Relaxed crystal structures

BaV2Sb2 (P4/mbm), relaxed in r2SCAN:
{"group": "P4/mbm", "cell": {"a": 5.793, "c": 7.898}, "sites": [["Ba", "2c", 0, 0.5, 0.5], ["V", "4g", 0.2011, 0.7011, 0], ["Sb", "4e", 0, 0, 0.23]]}

BaV2Sb2 (I4/mmm), relaxed in r2SCAN:
{"group": "I4/mmm", "cell": {"a": 4.55, "c": 13.576}, "sites": [["Ba", "2a", 0, 0, 0], ["V", "4d", 0, 0.5, 0.25], ["Sb", "4e", 0, 0, 0.3616]]}

BaV2Sb2 (C2/m), relaxed in r2SCAN:
{"group": "C2/m", "cell": {"a": 26.878, "b": 4.483, "c": 4.538, "beta": 90.74}, "sites": [["Ba", "4i", 0.1448, 0, 0.2715], ["V", "4i", 0.0237, 0, 0.7522], ["V", "4i", 0.4773, 0, 0.7496], ["Sb", "4i", 0.2488, 0, 0.7904], ["Sb", "4i", 0.4167, 0, 0.2352]]}

BaV2Sb2 (Pmm2), relaxed in r2SCAN:
{"group": "Pmm2", "cell": {"a": 4.97, "b": 4.775, "c": 17.912}, "sites": [["Sb", "1a", 0, 0, 0], ["V", "2h", 0.5, 0.2621, 0.0063], ["V", "1b", 0, 0.5, 0.0709], ["Sb", "1d", 0.5, 0.5, 0.1473], ["V", "2e", 0.2357, 0, 0.1401], ["V", "1b", 0, 0.5, 0.2051], ["Sb", "1a", 0, 0, 0.2839], ["Ba", "1d", 0.5, 0.5, 0.3531], ["Sb", "1c", 0.5, 0, 0.5023], ["Ba", "1b", 0, 0.5, 0.5786], ["Sb", "1c", 0.5, 0, 0.658], ["Ba", "1a", 0, 0, 0.8078], ["Sb", "1d", 0.5, 0.5, 0.8699]]}

BaV2Sb2 (Pmm2), relaxed in r2SCAN:
{"group": "Pmm2", "cell": {"a": 4.902, "b": 4.87, "c": 85.517}, "sites": [["Sb", "1a", 0, 0, 0], ["V", "2h", 0.5, 0.2574, 0.0005], ["Sb", "1d", 0.5, 0.5, 0.029], ["V", "2e", 0.2472, 0, 0.029], ["Sb", "1a", 0, 0, 0.0577], ["V", "2h", 0.5, 0.2494, 0.0575], ["Sb", "1d", 0.5, 0.5, 0.0862], ["V", "2e", 0.2487, 0, 0.0863], ["Sb", "1a", 0, 0, 0.115], ["V", "2h", 0.5, 0.2505, 0.115], ["Sb", "1d", 0.5, 0.5, 0.1438], ["V", "2e", 0.2488, 0, 0.1437], ["Sb", "1a", 0, 0, 0.1724], ["V", "2h", 0.5, 0.2502, 0.1725], ["Sb", "1d", 0.5, 0.5, 0.2013], ["V", "2e", 0.2504, 0, 0.201], ["Sb", "1a", 0, 0, 0.2294], ["V", "2h", 0.5, 0.2537, 0.2303], ["Sb", "1d", 0.5, 0.5, 0.2597], ["V", "2e", 0.2369, 0, 0.2581], ["V", "1b", 0, 0.5, 0.0138], ["V", "1b", 0, 0.5, 0.0427], ["V", "1b", 0, 0.5, 0.0719], ["V", "1b", 0, 0.5, 0.1006], ["V", "1b", 0, 0.5, 0.1294], ["V", "1b", 0, 0.5, 0.1581], ["V", "1b", 0, 0.5, 0.1869], ["V", "1b", 0, 0.5, 0.2156], ["V", "1b", 0, 0.5, 0.2446], ["V", "1b", 0, 0.5, 0.273], ["Sb", "1a", 0, 0, 0.2883], ["Ba", "1d", 0.5, 0.5, 0.3034], ["Ba", "1b", 0, 0.5, 0.3501], ["Ba", "1a", 0, 0, 0.3973], ["Ba", "1c", 0.5, 0, 0.4436], ["Ba", "1d", 0.5, 0.5, 0.4906], ["Ba", "1b", 0, 0.5, 0.5376], ["Ba", "1a", 0, 0, 0.584], ["Ba", "1c", 0.5, 0, 0.6309], ["Ba", "1d", 0.5, 0.5, 0.6779], ["Ba", "1b", 0, 0.5, 0.7242], ["Ba", "1a", 0, 0, 0.7712], ["Ba", "1c", 0.5, 0, 0.8182], ["Ba", "1d", 0.5, 0.5, 0.8646], ["Ba", "1b", 0, 0.5, 0.9121], ["Ba", "1a", 0, 0, 0.9596], ["Sb", "1c", 0.5, 0, 0.334], ["Sb", "1c", 0.5, 0, 0.3668], ["Sb", "1d", 0.5, 0.5, 0.4116], ["Sb", "1b", 0, 0.5, 0.4294], ["Sb", "1a", 0, 0, 0.4742], ["Sb", "1a", 0, 0, 0.507], ["Sb", "1c", 0.5, 0, 0.5517], ["Sb", "1d", 0.5, 0.5, 0.5699], ["Sb", "1b", 0, 0.5, 0.6145], ["Sb", "1b", 0, 0.5, 0.6473], ["Sb", "1a", 0, 0, 0.6922], ["Sb", "1c", 0.5, 0, 0.7099], ["Sb", "1d", 0.5, 0.5, 0.7548], ["Sb", "1d", 0.5, 0.5, 0.7876], ["Sb", "1b", 0, 0.5, 0.8323], ["Sb", "1a", 0, 0, 0.8505], ["Sb", "1c", 0.5, 0, 0.8952], ["Sb", "1c", 0.5, 0, 0.9279], ["Sb", "1d", 0.5, 0.5, 0.9723]]}

BaV2Sb2 (P-1), relaxed in r2SCAN:
{"group": "P-1", "cell": {"a": 6.911, "b": 6.927, "c": 45.411, "alpha": 91.47, "beta": 86.46, "gamma": 88.32}, "sites": [["Sb", "1a", 0, 0, 0], ["Sb", "1e", 0.5, 0.5, 0], ["V", "2i", 0.3762, 0.8756, 0], ["V", "2i", 0.8761, 0.3758, 0], ["V", "2i", 0.2386, 0.2546, 0.0269], ["V", "2i", 0.7394, 0.7552, 0.0269], ["V", "2i", 0.2156, 0.2639, 0.0819], ["V", "2i", 0.7171, 0.7655, 0.0819], ["V", "2i", 0.1967, 0.2767, 0.1353], ["V", "2i", 0.692, 0.7717, 0.1353], ["Sb", "2i", 0.4777, 0.0093, 0.0536], ["Sb", "2i", 0.9777, 0.5093, 0.0536], ["V", "2i", 0.1001, 0.886, 0.0545], ["V", "2i", 0.6009, 0.385, 0.0548], ["V", "2i", 0.8547, 0.1331, 0.0545], ["V", "2i", 0.3536, 0.6342, 0.0548], ["Sb", "2i", 0.9545, 0.0198, 0.1106], ["Sb", "2i", 0.4547, 0.5197, 0.11], ["V", "2i", 0.3392, 0.8993, 0.1079], ["V", "2i", 0.8359, 0.4026, 0.108], ["V", "2i", 0.0753, 0.636, 0.1079], ["V", "2i", 0.572, 0.1393, 0.1079], ["Sb", "2i", 0.4322, 0.0296, 0.165], ["Sb", "2i", 0.9323, 0.5297, 0.1651], ["Ba", "2i", 0.9205, 0.0342, 0.1925], ["Ba", "2i", 0.4208, 0.5343, 0.1926], ["Ba", "2i", 0.1225, 0.2869, 0.2778], ["Ba", "2i", 0.6466, 0.8102, 0.278], ["Sb", "2i", 0.1482, 0.7893, 0.2497], ["Sb", "2i", 0.6414, 0.2952, 0.2498], ["Sb", "2i", 0.1593, 0.7696, 0.3116], ["Sb", "2i", 0.5848, 0.3429, 0.3117], ["Sb", "2i", 0.8556, 0.0573, 0.3395], ["Ba", "2i", 0.3418, 0.0764, 0.3683], ["Ba", "2i", 0.8605, 0.5599, 0.3684], ["Sb", "2i", 0.3427, 0.5747, 0.3929], ["Sb", "2i", 0.6734, 0.9154, 0.4243], ["Sb", "2i", 0.1043, 0.3588, 0.4316], ["Ba", "2i", 0.1436, 0.8694, 0.4537], ["Ba", "2i", 0.5984, 0.3854, 0.4518], ["Sb", "2i", 0.6388, 0.8563, 0.4862]]}

BaV2Sb2 (Pnma), relaxed in r2SCAN:
{"group": "Pnma", "cell": {"a": 10.745, "b": 4.494, "c": 11.832}, "sites": [["Ba", "4c", 0.247, 0.25, 0.3185], ["V", "4c", 0.035, 0.25, 0.5964], ["V", "4c", 0.075, 0.25, 0.0425], ["Sb", "4c", 0.4801, 0.25, 0.6746], ["Sb", "4c", 0.3329, 0.25, 0.041]]}

BaV2Sb2 (Pmm2), relaxed in r2SCAN:
{"group": "Pmm2", "cell": {"a": 4.888, "b": 77.604, "c": 4.968}, "sites": [["Sb", "1a", 0, 0, 0], ["V", "1c", 0.5, 0, 0.2503], ["V", "1c", 0.5, 0, 0.7497], ["Sb", "2h", 0.5, 0.0315, 0.5], ["V", "4i", 0.2534, 0.0315, 0], ["Sb", "2g", 0, 0.063, 0], ["V", "2h", 0.5, 0.0629, 0.2491], ["V", "2h", 0.5, 0.0629, 0.7509], ["Sb", "2h", 0.5, 0.0941, 0.5], ["V", "4i", 0.2486, 0.0947, 0], ["Sb", "2g", 0, 0.1271, 0], ["V", "2h", 0.5, 0.1258, 0.2614], ["V", "2h", 0.5, 0.1258, 0.7386], ["V", "2g", 0, 0.0157, 0.5], ["V", "2g", 0, 0.0474, 0.5], ["V", "2g", 0, 0.0788, 0.5], ["V", "2g", 0, 0.1106, 0.5], ["V", "2g", 0, 0.1418, 0.5], ["Sb", "2h", 0.5, 0.1589, 0.4999], ["Ba", "2g", 0, 0.175, -0.0001], ["Ba", "2g", 0, 0.2267, 0.496], ["Sb", "2h", 0.5, 0.2088, -0.0047], ["Sb", "2h", 0.5, 0.2448, -0.0001], ["Ba", "2h", 0.5, 0.2782, 0.5096], ["Sb", "2g", 0, 0.291, 0.0462], ["Sb", "2g", 0, 0.3206, 0.3898], ["Ba", "2h", 0.5, 0.3239, 0.8894], ["Sb", "2g", 0, 0.3529, 0.0635], ["Sb", "2g", 0, 0.384, 0.3485], ["Ba", "2h", 0.5, 0.383, 0.8491], ["Ba", "2g", 0, 0.4268, 0.2933], ["Sb", "2h", 0.5, 0.435, 0.8005], ["Sb", "2h", 0.5, 0.4611, 0.1964], ["Ba", "2g", 0, 0.4738, 0.6989], ["Sb", "1d", 0.5, 0.5, 1.0906]]}

BaV2Sb2 (P21/m), relaxed in r2SCAN:
{"group": "P2_1/m", "cell": {"a": 14.294, "b": 4.605, "c": 14.059, "beta": 116.27}, "sites": [["Ba", "2e", 0.0253, 0.25, 0.362], ["Ba", "2e", 0.6917, 0.25, 0.6329], ["Ba", "2e", 0.854, 0.25, 0.999], ["V", "2e", 0.2768, 0.25, 0.6636], ["V", "2e", 0.3938, 0.25, 0.8649], ["V", "2e", 0.4905, 0.25, 0.0998], ["V", "2e", 0.5207, 0.25, 0.7832], ["V", "2e", 0.6019, 0.25, 0.2947], ["V", "2e", 0.7258, 0.25, 0.2172], ["Sb", "2e", 0.1259, 0.25, 0.1799], ["Sb", "2e", 0.1718, 0.25, 0.7957], ["Sb", "2e", 0.3738, 0.25, 0.2136], ["Sb", "2e", 0.4142, 0.25, 0.5768], ["Sb", "2e", 0.6149, 0.25, 0.0035], ["Sb", "2e", 0.8189, 0.25, 0.4417]]}
